Relaxed structures: amorphous SiO2/HfO2 with an oxide layer of 75% Dy and 25% V

Each slab has the added oxide between SiO2 below and HfO2 above. Learned potentials melted, quenched and relaxed it. DFT then relaxed only its middle, for up to 12 steps.

A slab (Dy6Hf24O110Si24V2), relaxed in r2SCAN:
166
Lattice="10.5 0 0 0 10.5 0 0 0 29" pbc="T T F"
O 4.05 3.231 5.085
O 6.595 4.036 5.157
O 1.349 4.02 5.337
O 7.47 6.649 5.348
O 6.12 1.372 5.494
O 5.039 7.69 5.503
O 3.249 5.728 5.568
Si 5.555 2.891 5.67
O 6.96 9.418 5.705
Si 2.902 4.169 5.817
O 9.084 4.483 5.756
Si 7.578 5.099 5.922
Si 6.583 7.89 5.984
O 8.576 0.774 6.176
Si 0.034 3.964 6.322
Si 3.808 7.034 6.332
Si 7.029 0.372 6.431
O 2.605 8.134 6.441
O 0.008 2.388 6.71
O 0.534 10.145 6.674
Si 9.966 0.881 6.986
O 5.448 2.96 7.276
Si 1.488 8.949 7.327
O 2.979 3.756 7.409
O 0.316 5.029 7.513
O 6.995 5.216 7.457
O 6.71 7.757 7.609
O 4.504 6.445 7.706
O 0.514 7.755 7.883
O 6.599 0.377 8.055
Si 4.164 3.02 8.233
Si 6.077 6.374 8.175
O 2.411 9.719 8.413
O 9.461 0.794 8.516
Si 0.559 6.25 8.524
O 3.743 1.508 8.641
Si 7.974 0.37 9.106
Si 2.638 0.565 9.331
O 1.881 6.271 9.435
O 4.948 3.709 9.478
O 9.776 5.877 9.575
O 8.02 9.324 9.627
O 1.424 1.577 9.717
O 6.03 6.057 9.748
O 7.669 4.228 10.432
Si 6.019 4.542 10.383
O 7.878 1.189 10.524
O 5.557 8.995 10.475
Si 9.251 4.732 10.629
O 10.367 3.525 10.732
O 3.245 10.443 10.712
O 0.852 8.356 10.838
Si 1.938 7.104 10.851
O 3.417 7.756 10.898
Si 7.102 8.875 10.864
Si 1.26 2.648 10.986
O 2.602 3.605 11.089
Si 4.115 9.156 11.213
O 7.608 7.442 11.377
O 5.229 4.397 11.807
O 9.779 10.232 11.811
Si 8.394 0.556 11.963
O 9.205 5.477 12.123
O 1.634 6.197 12.094
Si 3.811 3.608 12.242
Si 0.277 9.013 12.221
O 7.285 9.828 12.226
O 1.264 1.741 12.309
Si 8.536 6.896 12.583
O 4.083 2.079 12.652
O 4.289 9.494 12.777
O 9.847 7.816 12.951
O 8.408 1.631 13.137
Hf 2.714 0.666 13.195
O 1.461 9.454 13.196
O 3.266 4.429 13.558
Dy 0.623 5.706 13.86
O 7.606 6.768 13.863
O 10.332 3.645 13.981
Dy 5.86 8.424 13.998
V 9.186 2.562 14.505
O 5.157 6.601 14.913
O 2.422 1.087 15.005
Hf 3.766 5.149 15.296
O 7.921 3.373 15.372
O 2.094 6.475 15.363
O 9.964 1.538 15.549
O 4.609 9.282 15.501
Dy 7.161 5.643 15.728
O 9.86 5.813 15.788
O 7.399 8.92 15.762
O 5.429 4.201 15.903
O 10.471 9.012 15.941
Dy 2.403 8.634 16.153
O 2.269 4.136 16.457
Dy 1.36 1.999 16.681
V 8.996 8.984 16.683
Dy 6.317 2.507 16.882
Hf 0.787 5.466 17.073
Hf 5.707 8.919 17.097
O 6.671 7.021 17.473
O 4.036 7.781 17.518
O 2.462 10.425 17.461
O 10.376 3.621 17.586
O 8.751 10.422 17.622
O 5.739 0.41 17.684
O 1.462 7.327 17.855
O 9.034 7.777 17.894
O 7.502 3.723 18.334
O 4.898 3.134 18.38
O 0.554 1.252 18.807
Hf 9.357 3.844 19.249
O 0.179 5.527 19.173
Hf 2.031 0.038 19.312
Hf 7.48 7.271 19.302
O 5.793 8.795 19.317
Hf 4.281 7.253 19.414
Hf 9.473 0.153 19.497
Hf 5.197 0.571 19.642
Hf 5.957 3.876 19.736
O 5.763 5.932 19.697
O 0.497 9.224 19.743
Hf 1.041 7.188 19.761
O 3.373 1.436 19.916
O 8.838 2.012 20.032
O 8.297 5.522 20.036
O 2.819 5.998 19.979
O 3.123 8.887 20.047
O 8.315 9.012 20.076
O 6.282 1.942 20.308
O 4.564 0.259 21.666
O 9.812 0.259 21.659
O 4.561 3.755 21.666
O 9.81 3.756 21.661
O 4.559 7.253 21.66
O 9.808 7.255 21.654
O 2.027 7.256 21.849
O 7.278 7.255 21.849
O 2.034 0.258 21.86
O 7.281 0.254 21.856
O 2.031 3.756 21.86
O 7.28 3.753 21.859
Hf 8.396 2.005 22.143
Hf 3.144 5.507 22.144
Hf 8.394 5.505 22.138
Hf 3.145 9.005 22.141
Hf 8.394 9.004 22.136
Hf 3.147 2.008 22.15
Hf 0.558 0.254 23.247
Hf 0.556 3.756 23.249
Hf 0.556 7.255 23.241
Hf 5.808 7.253 23.244
Hf 5.809 0.252 23.251
Hf 5.808 3.754 23.252
O 4.51 2.008 23.63
O 9.759 2.007 23.621
O 4.509 5.508 23.621
O 9.757 5.511 23.617
O 4.511 9.004 23.616
O 9.76 9.006 23.611
O 1.701 2.006 23.674
O 6.953 2.002 23.67
O 1.7 5.508 23.668
O 6.953 5.506 23.666
O 1.702 9.002 23.666
O 6.954 9.001 23.666

A slab (Dy6Hf24O110Si24V2), relaxed in r2SCAN:
166
Lattice="10.5 0 0 0 10.5 0 0 0 29" pbc="T T F"
O 5.556 5.339 5.086
O 2.915 6.08 5.113
O 3.831 10.454 5.126
O 4.749 7.971 5.207
O 6.627 9.704 5.23
O 1.243 9.675 5.361
O 7.293 3.114 5.639
Si 4.431 6.442 5.592
O 9.223 9.119 5.629
O 1.045 4.351 5.747
O 0.517 7.113 5.745
Si 5.069 9.499 5.666
Si 2.395 0.167 5.924
O 1.891 1.73 5.979
O 9.864 2.401 6.05
Si 1.555 5.878 6.003
Si 6.113 4.17 6.085
Si 0.204 8.68 6.137
Si 7.862 9.688 6.307
Si 0.844 2.901 6.484
Si 8.362 2.306 6.616
O 4.822 3.277 6.557
O 8.015 0.734 6.795
O 4.457 6.346 7.206
O 5.171 9.845 7.265
O 6.718 4.893 7.424
O 2.683 10.059 7.411
O 7.599 8.615 7.522
O 1.917 5.953 7.584
O 0.293 8.938 7.744
Si 4.509 2.993 8.137
O 8.348 3.036 8.087
O 0.941 3.118 8.097
Si 4.021 10.445 8.246
O 3.85 1.557 8.336
Si 3.371 5.82 8.269
Si 7.117 3.914 8.667
O 3.652 4.265 8.686
O 5.881 2.94 8.994
Si 7.607 8.17 9.067
Si 10.393 8.566 9.24
O 9.118 7.538 9.255
O 6.472 7.056 9.428
O 4.295 9.731 9.648
Si 0.948 3.196 9.724
O 3.391 6.616 9.668
O 1.199 7.939 9.888
O 7.543 4.742 9.972
O 9.964 9.885 10.071
O 7.465 9.352 10.186
O 0.129 1.915 10.366
O 0.506 4.603 10.429
O 2.325 2.731 10.544
Si 6.633 5.933 10.582
Si 2.387 7.306 10.703
O 2.265 0.106 10.843
Si 1.48 1.458 11.199
O 5.27 5.245 11.179
Si 8.747 9.716 11.156
Si 3.707 9.914 11.153
O 3.232 8.369 11.627
O 1.71 6.425 11.887
O 7.268 6.583 11.891
O 9.246 8.322 11.944
Si 0.617 5.166 11.979
O 4.692 0.045 12.199
O 8.593 0.205 12.369
O 9.684 5.771 12.422
Si 8.655 6.979 12.629
O 1.212 1.383 12.775
V 4.956 4.838 12.879
O 4.405 3.323 13.162
O 1.168 4.252 13.151
O 3.742 5.795 13.539
Dy 2.33 7.893 13.878
O 2.748 10.018 14.031
O 6.229 4.992 14.131
O 8.164 7.437 14.083
Si 1.79 0.818 14.18
Dy 9.15 9.538 14.171
Dy 4.789 0.519 14.326
O 0.411 8.296 14.386
Dy 2.619 4.072 14.692
O 2.793 1.905 14.829
O 6.442 9.553 14.986
O 0.47 0.516 15.053
O 6.408 1.996 15.078
Dy 6.215 7.387 15.142
V 6.123 3.639 15.429
O 3.784 7.552 15.592
O 4.568 3.787 16.124
O 8.737 10.488 16.156
O 7.263 4.132 16.491
O 4.772 0.258 16.619
O 2.32 5.148 16.659
Hf 6.84 0.146 16.796
O 7.372 7.058 16.796
Hf 0.118 0.139 16.981
Hf 3.061 7.319 17.43
O 1.908 9.235 17.481
O 1.713 1.33 17.69
O 9.875 1.761 18.021
Hf 3.357 4.054 18.031
O 9.96 8.944 18.05
Hf 3.377 0.177 18.12
O 6.95 1.708 18.123
O 4.428 5.78 18.131
Dy 8.549 3.461 18.219
O 9.48 5.596 18.211
O 4.104 2.173 18.333
Hf 8.532 7.479 18.272
O 4.281 8.692 18.259
O 7.12 9.34 18.287
O 1.71 7.003 19.036
O 1.722 3.875 19.176
O 6.915 3.917 19.533
Hf 0.73 1.823 19.561
Hf 5.675 2.202 19.571
Hf 0.425 5.476 19.603
O 7.08 7.107 19.621
Hf 5.725 8.795 19.64
Hf 0.791 8.955 19.628
Hf 5.742 5.572 19.703
O 2.102 0.074 19.847
O 4.935 0.226 19.925
O 10.077 0.181 20.127
O 9.882 3.625 20.087
O 4.457 3.904 20.075
O 9.896 7.316 20.144
O 4.601 7.203 20.249
O 0.559 1.979 21.757
O 5.809 1.979 21.755
O 0.561 5.48 21.759
O 5.81 5.481 21.757
O 0.563 8.974 21.762
O 5.811 8.977 21.758
O 8.532 1.978 21.949
O 3.283 1.987 21.951
O 3.281 5.49 21.953
O 8.533 5.482 21.953
O 3.283 8.985 21.952
O 8.534 8.979 21.952
Hf 4.398 0.235 22.238
Hf 9.649 0.23 22.24
Hf 4.398 3.738 22.239
Hf 9.648 3.731 22.24
Hf 4.4 7.236 22.241
Hf 9.652 7.231 22.244
Hf 1.812 1.986 23.341
Hf 7.06 1.979 23.339
Hf 1.812 5.486 23.345
Hf 7.063 5.48 23.342
Hf 1.815 8.983 23.346
Hf 7.064 8.979 23.342
O 0.517 0.235 23.714
O 5.765 0.233 23.713
O 0.516 3.736 23.715
O 5.766 3.734 23.713
O 0.521 7.23 23.72
O 5.771 7.231 23.715
O 2.958 0.237 23.764
O 8.208 0.229 23.764
O 2.959 3.737 23.765
O 8.208 3.728 23.763
O 2.964 7.238 23.772
O 8.213 7.231 23.77

A slab (Dy6Hf24O110Si24V2), relaxed in r2SCAN:
166
Lattice="10.5 0 0 0 10.5 0 0 0 29" pbc="T T F"
O 7.792 6.409 5.088
O 9.318 0.576 5.201
O 6.5 4.325 5.24
O 5.131 6.697 5.196
O 0.735 9.336 5.225
O 4.4 3.028 5.278
O 9.634 3.344 5.371
O 7.236 1.981 5.526
O 1.735 3.892 5.463
O 2.828 7.731 5.484
O 10.344 5.91 5.579
Si 6.416 5.857 5.662
Si 5.953 2.95 5.842
O 9.013 8.357 5.841
Si 8.843 1.992 5.861
Si 9.833 9.723 5.937
Si 0.259 4.372 5.982
Si 9.035 6.769 6.043
Si 2.049 9.017 6.082
Si 3.193 3.701 6.191
O 2.794 10.474 6.19
Si 3.943 6.858 6.298
O 3.531 5.275 6.672
O 3.059 2.506 7.313
O 6.294 5.914 7.291
O 9.304 1.963 7.43
O 5.747 2.725 7.431
Si 2.815 0.906 7.543
O 4.352 7.884 7.534
O 9.842 10.011 7.537
O 0.318 4.396 7.609
O 8.743 6.346 7.616
O 1.593 8.544 7.565
O 1.346 0.961 8.233
Si 10.226 0.905 8.264
O 3.918 0.04 8.428
Si 7.461 5.685 8.393
O 7.516 4.09 8.71
Si 4.299 8.975 8.741
Si 6.125 3.233 8.937
O 1.434 6.463 8.918
Si 0.885 4.947 9.043
Si 1.61 8.025 9.06
O 4.855 4.106 9.459
O 2.158 4.1 9.58
O 5.665 8.934 9.607
O 9.482 0.786 9.661
O 3.084 8.435 9.735
O 7.03 6.305 9.824
O 0.488 8.832 9.848
O 6.483 2.05 9.992
O 10.148 5.092 10.102
O 8.352 8.661 10.348
Si 3.547 4.413 10.434
Si 6.83 8.977 10.767
O 3.479 5.922 10.988
Si 9.859 8.71 10.994
Si 9.871 1.028 11.208
O 0.77 1.729 11.187
Si 6.976 1.543 11.472
Si 6.902 6.089 11.454
O 6.68 10.408 11.49
O 3.654 3.289 11.635
Si 9.945 5.727 11.597
O 10.254 7.327 11.72
O 8.556 1.776 11.794
O 6.363 7.711 11.765
O 9.947 10.028 11.922
O 8.37 5.657 11.98
Dy 3.982 7.751 11.973
O 5.837 5.137 12.135
Dy 2.52 1.414 12.29
O 0.49 4.985 12.542
O 6.218 2.271 12.667
O 3 9.673 12.706
Hf 4.929 3.664 13.38
O 1.104 2.628 13.631
Si 1.188 4.236 13.813
O 2.783 4.735 13.926
O 3.746 2.024 13.959
O 4.186 7.494 14.134
O 5.052 5.165 14.836
Dy 2.84 9.192 14.849
V 3.518 6.093 15.02
O 1.875 7.12 15.033
O 0.411 4.681 15.133
O 5.606 2.798 15.235
O 8.908 0.494 15.48
Dy 0.117 1.819 15.523
O 9.137 7.601 15.46
Hf 7.271 1.665 15.661
O 8.687 3.173 15.706
V 3.812 1.914 15.783
O 1.242 10.157 15.915
O 2.236 2.248 15.979
Hf 0.092 6.547 15.96
O 3.982 0.251 16.107
O 6.515 10.407 16.226
O 3.602 6.008 16.681
Dy 8.642 9.277 16.909
Dy 5.496 4.555 17.095
O 4.155 2.861 17.343
O 6.756 7.998 17.43
O 7.059 2.545 17.493
O 0.038 2.668 17.53
O 0.395 7.921 17.466
Hf 8.86 3.83 17.612
O 3.505 8.624 17.573
O 10.044 5.508 17.718
Hf 1.557 9.596 17.837
Hf 5.468 9.582 17.758
O 7.417 5.227 18.009
O 10.241 10.441 18.32
O 7.375 10.321 18.628
O 2.157 0.729 18.796
O 4.979 0.647 18.938
O 5.081 5.854 18.856
O 1.981 5.87 19.119
Hf 6.918 6.919 19.073
Hf 3.523 7.06 19.061
Hf 0.286 1.678 19.187
Hf 3.579 2.156 19.174
Hf 0.246 6.827 19.175
Hf 6.847 1.574 19.252
O 8.812 2.755 19.514
O 8.809 7.685 19.497
O 5.325 8.319 19.613
O 1.726 8.383 19.633
O 1.805 3.02 19.711
O 5.359 3.053 19.707
O 0.06 1.801 21.293
O 3.557 1.802 21.293
O 7.058 1.802 21.294
O 0.059 7.052 21.285
O 3.56 7.053 21.285
O 7.061 7.053 21.286
O 0.06 4.328 21.483
O 3.556 4.327 21.48
O 7.058 4.329 21.482
O 0.059 9.579 21.482
O 3.564 9.581 21.481
O 7.063 9.582 21.479
Hf 1.808 3.21 21.775
Hf 5.307 3.213 21.772
Hf 8.808 3.213 21.774
Hf 1.812 8.465 21.765
Hf 5.313 8.465 21.766
Hf 8.81 8.464 21.768
Hf 0.06 0.548 22.876
Hf 3.562 0.548 22.875
Hf 7.061 0.548 22.876
Hf 0.061 5.8 22.87
Hf 3.559 5.801 22.868
Hf 7.059 5.801 22.87
O 5.305 1.845 23.248
O 8.811 1.843 23.248
O 1.808 7.093 23.238
O 5.31 7.096 23.24
O 8.812 7.094 23.242
O 1.807 1.841 23.251
O 1.81 4.651 23.299
O 5.307 4.655 23.294
O 8.808 4.653 23.297
O 1.812 9.899 23.295
O 5.314 9.901 23.297
O 8.808 9.9 23.3

A slab (Dy6Hf24O110Si24V2), relaxed in r2SCAN:
166
Lattice="10.5 0 0 0 10.5 0 0 0 29" pbc="T T F"
O 3.676 7.601 5.058
O 3.082 10.198 5.192
O 2.661 4.949 5.348
O 5.307 5.463 5.273
O 2.122 2.226 5.354
O 0.123 4.007 5.55
O 5.762 9.239 5.565
Si 3.829 6.07 5.655
Si 4.127 9.036 5.737
O 0.396 0.261 5.783
O 7.866 4.524 5.807
O 7.292 7.121 5.798
Si 1.979 0.696 5.93
O 8.884 2.026 5.908
Si 1.704 3.715 5.911
O 8.358 9.813 5.862
Si 9.169 3.607 6.232
Si 6.698 5.622 6.154
Si 7.172 8.71 6.231
Si 9.377 0.523 6.36
O 3.804 6.419 7.238
O 4.008 9.13 7.354
O 2.336 0.606 7.525
O 1.901 3.538 7.514
O 6.119 5.39 7.706
O 9.402 3.874 7.817
O 7.287 8.563 7.865
O 9.405 0.626 7.987
O 8.967 6.445 8.101
Si 3.455 10.267 8.349
Si 4.685 5.792 8.429
Si 9.754 5.168 8.722
O 0.86 5.498 8.774
Si 8.414 7.812 8.775
O 4.608 0.813 8.872
Si 2.046 4.395 8.868
O 9.725 8.774 8.885
O 3.628 4.759 9.086
Si 9.4 10.286 9.392
O 5.061 6.91 9.507
O 2.596 9.561 9.496
O 1.638 3.627 10.211
O 9.119 4.906 10.182
O 10.465 0.565 10.294
O 8.128 7.364 10.365
O 8.094 9.934 10.415
Si 4.742 1.184 10.527
O 3.915 2.544 10.779
Si 4.842 7.3 11.051
Si 2.849 9.44 11.076
O 6.166 1.406 11.285
O 3.398 7.964 11.336
O 6.021 8.365 11.344
O 3.992 0.034 11.405
Si 2.504 2.999 11.4
Si 8.842 5.918 11.422
Si 7.629 8.679 11.401
Si 0.595 0.556 11.787
O 1.594 1.804 11.923
O 4.744 5.907 11.877
O 1.48 9.68 11.885
O 10.217 6.395 12.046
O 7.639 5.583 12.372
O 2.807 4.061 12.619
O 8.233 8.3 12.81
O 9.97 0.551 12.902
Si 6.494 1.335 12.912
Si 3.803 5.298 13.059
O 7.853 2.12 13.362
O 6.565 10.386 13.528
O 2.752 6.451 13.586
O 5.268 2.158 13.733
O 4.919 8.183 13.72
Dy 6.786 6.869 13.937
Dy 0.587 7.023 13.899
Si 9.251 1.511 14.043
O 2.462 1.402 14.255
O 10.172 2.782 14.327
O 4.77 4.969 14.253
V 3.484 7.899 14.521
O 2.076 8.868 14.476
V 3.994 1.41 14.826
O 9.041 0.441 15.274
Dy 1.438 3.374 15.266
O 4.444 10.446 15.425
Dy 5.995 3.727 15.541
O 0.776 5.498 15.506
O 7.162 5.498 15.654
O 10.42 7.971 15.704
O 7.3 8.078 15.732
Dy 6.824 10.156 15.665
O 3.84 7.423 16.03
O 3.871 2.64 16.101
Dy 0.498 10.018 16.18
O 6.807 1.847 16.373
O 0.938 1.689 16.505
Hf 0.27 6.604 17.156
Hf 7.495 6.765 17.235
O 9.123 5.458 17.415
O 2.134 9.036 17.646
O 5.402 9.073 17.707
O 2.192 6.372 17.843
O 5.558 6.417 17.849
O 2.005 3.67 17.893
O 5.597 3.728 17.856
O 9.091 8.061 17.914
Hf 3.864 7.592 18.075
Hf 3.797 2.526 18.242
O 9.09 2.886 18.207
Hf 7.151 2.17 18.294
Hf 0.513 2.158 18.361
O 0.002 0.185 18.513
O 7.643 0.283 18.72
O 5.259 1.291 18.897
O 2.381 1.259 18.999
O 0.231 5.914 19.325
O 7.49 5.928 19.342
Hf 9.1 4.687 19.375
Hf 9.056 9.363 19.367
Hf 1.912 9.849 19.409
Hf 5.755 9.902 19.404
Hf 2.079 5.074 19.461
Hf 5.634 5.081 19.463
O 3.862 6.183 19.686
O 3.803 8.957 19.82
O 7.224 3.466 19.949
O 3.831 3.632 19.89
O 0.407 3.456 19.988
O 0.372 8.694 20.029
O 7.254 8.652 20.007
O 2.075 4.705 21.604
O 5.577 4.708 21.606
O 9.066 4.706 21.608
O 2.072 9.954 21.6
O 5.573 9.956 21.594
O 9.063 9.956 21.597
O 2.077 2.176 21.793
O 5.574 2.179 21.798
O 9.072 2.18 21.796
O 2.076 7.426 21.796
O 5.578 7.426 21.799
O 9.075 7.426 21.796
Hf 0.325 3.293 22.085
Hf 3.826 3.293 22.087
Hf 7.323 3.296 22.09
Hf 0.324 8.541 22.081
Hf 3.828 8.54 22.08
Hf 7.325 8.542 22.08
Hf 2.075 0.704 23.183
Hf 5.573 0.702 23.183
Hf 9.071 0.705 23.182
Hf 2.076 5.956 23.188
Hf 5.577 5.955 23.193
Hf 9.074 5.956 23.192
O 0.326 1.849 23.605
O 3.822 1.848 23.612
O 7.323 1.851 23.612
O 0.326 4.659 23.56
O 3.825 4.658 23.562
O 7.322 4.659 23.57
O 0.326 7.102 23.61
O 3.826 7.101 23.61
O 7.328 7.104 23.614
O 0.317 9.909 23.553
O 3.827 9.906 23.553
O 7.32 9.909 23.554

A slab (Dy6Hf24O110Si24V2), relaxed in r2SCAN:
166
Lattice="10.5 0 0 0 10.5 0 0 0 30" pbc="T T F"
O 2.317 4.683 5.467
O 10.159 4.002 5.629
O 4.77 3.497 5.66
O 4.715 6.122 5.737
O 7.372 3.883 6.019
Si 3.841 4.795 6.059
O 1.594 2.268 6.241
Si 1.159 3.825 6.255
O 6.919 7.622 6.271
O 6.469 1.469 6.492
Si 6.066 3.047 6.543
O 2.811 0.039 6.613
Si 8.874 3.632 6.581
O 8.157 9.908 6.614
Si 5.41 7.195 6.747
O 4.389 8.449 6.815
O 8.982 2.022 6.874
O 9.612 7.793 7.028
Si 7.846 0.887 7.17
Si 8.081 8.376 7.155
Si 2.26 1.358 7.389
Si 3.17 9.232 7.506
O 3.602 4.779 7.658
O 1.856 8.238 7.673
O 1.033 4.197 7.842
O 8.996 4.578 7.903
O 5.712 3.369 8.115
Si 0.318 7.854 8.148
O 3.384 2.216 8.202
O 5.585 6.609 8.262
O 1.217 0.791 8.492
Si 4.162 3.597 8.601
O 7.567 8.204 8.714
O 7.768 0.681 8.755
Si 10.361 4.846 8.756
O 0.245 6.421 8.922
O 3.718 9.927 8.883
O 10.392 9.069 9.125
Si 6.445 7.32 9.426
Si 0.458 10.494 9.669
O 9.825 0.952 10.221
O 4.067 3.955 10.167
O 10.183 4.225 10.223
Si 8.212 1.048 10.274
O 5.564 8.402 10.256
Si 4.344 9.442 10.297
O 7.046 6.185 10.365
O 8.044 2.641 10.701
O 4.728 0.351 10.983
O 1.351 10.243 10.996
O 7.541 0.083 11.317
Si 9.131 3.665 11.32
O 3.314 8.668 11.317
Si 4.358 4.045 11.759
Si 7.008 5.746 11.941
O 5.792 4.67 12.11
O 8.381 4.849 12.133
Si 2.23 9.55 12.12
O 4.288 2.541 12.393
O 10.13 2.909 12.414
O 3.207 4.98 12.444
Si 4.467 0.949 12.456
O 6.88 7.046 12.835
O 9.379 8.785 12.825
Dy 7.316 9.182 12.875
O 3.03 0.232 12.953
O 1.475 8.769 13.324
O 5.584 0.436 13.48
V 0.492 3.061 13.909
Si 2.809 5.247 13.998
Si 10.434 8.791 13.952
O 1.755 2.006 14.115
O 1.22 4.62 14.111
O 2.831 6.714 14.617
O 0.08 10.246 14.754
O 3.766 4.354 14.925
O 7.648 9.871 15.037
O 10.186 7.687 15.135
O 9.874 2.635 15.157
Hf 2.007 0.167 15.291
O 3.752 9.761 15.411
Dy 5.718 0.12 15.595
Dy 9.04 0.415 16.222
O 8.335 6.038 16.3
Dy 3.416 7.777 16.319
Si 9.715 6.844 16.431
Dy 3.43 3.169 16.516
Dy 8.813 3.955 16.542
O 1.791 1.617 16.676
O 5.038 1.852 16.654
O 0.295 5.606 16.698
O 1.645 9.142 16.667
O 7.697 1.965 16.878
O 5.666 8.722 17.001
O 9.817 7.703 17.869
O 4.448 6.609 18.058
O 7.848 9.958 18.083
O 10.293 0.271 18.223
O 4.913 3.891 18.229
Hf 6.182 2.22 18.289
O 10.184 3.53 18.274
O 2.249 3.749 18.338
O 7.467 4.03 18.376
O 1.956 7.161 18.388
V 6.358 9.061 18.475
Hf 0.95 5.343 18.576
O 7.106 7.327 18.629
Hf 1.04 9.052 18.599
O 2.395 0.223 18.739
O 5.584 0.239 18.664
Hf 1.066 1.887 18.707
Hf 6.064 5.568 18.816
O 4.85 8.741 19.721
O 9.914 5.591 19.804
Hf 3.504 7.13 19.841
Hf 8.873 0.17 19.867
Hf 8.831 3.655 19.907
Hf 8.739 7.347 19.855
Hf 3.928 0.117 19.951
O 4.718 2.046 19.982
Hf 3.62 3.727 19.953
O 7.5 1.957 20.098
O 10.038 8.961 20.081
O 10.015 1.906 20.155
O 2.2 5.436 20.316
O 4.779 5.473 20.337
O 2.324 8.846 20.333
O 2.184 2.182 20.383
O 7.487 5.497 20.401
O 7.497 9.071 20.396
O 3.402 0.23 22.001
O 8.654 0.223 22.009
O 3.4 3.732 22.005
O 8.651 3.729 22.008
O 3.396 7.239 22.003
O 8.648 7.228 22.007
O 0.877 0.231 22.196
O 6.128 0.23 22.202
O 0.875 3.732 22.197
O 6.128 3.73 22.202
O 0.872 7.232 22.197
O 6.123 7.23 22.199
Hf 1.993 1.981 22.486
Hf 7.243 1.979 22.495
Hf 1.989 5.484 22.488
Hf 7.24 5.482 22.493
Hf 1.992 8.982 22.485
Hf 7.241 8.98 22.492
Hf 4.655 0.228 23.587
Hf 9.91 0.227 23.588
Hf 4.656 3.729 23.589
Hf 9.908 3.729 23.59
Hf 4.653 7.231 23.587
Hf 9.905 7.23 23.589
O 0.557 1.979 24.01
O 3.364 1.982 23.958
O 5.804 1.979 24.015
O 8.617 1.982 23.964
O 0.554 5.481 24.012
O 3.36 5.485 23.958
O 5.801 5.481 24.015
O 8.614 5.482 23.963
O 0.556 8.98 24.012
O 3.363 8.986 23.959
O 5.803 8.978 24.015
O 8.614 8.979 23.965
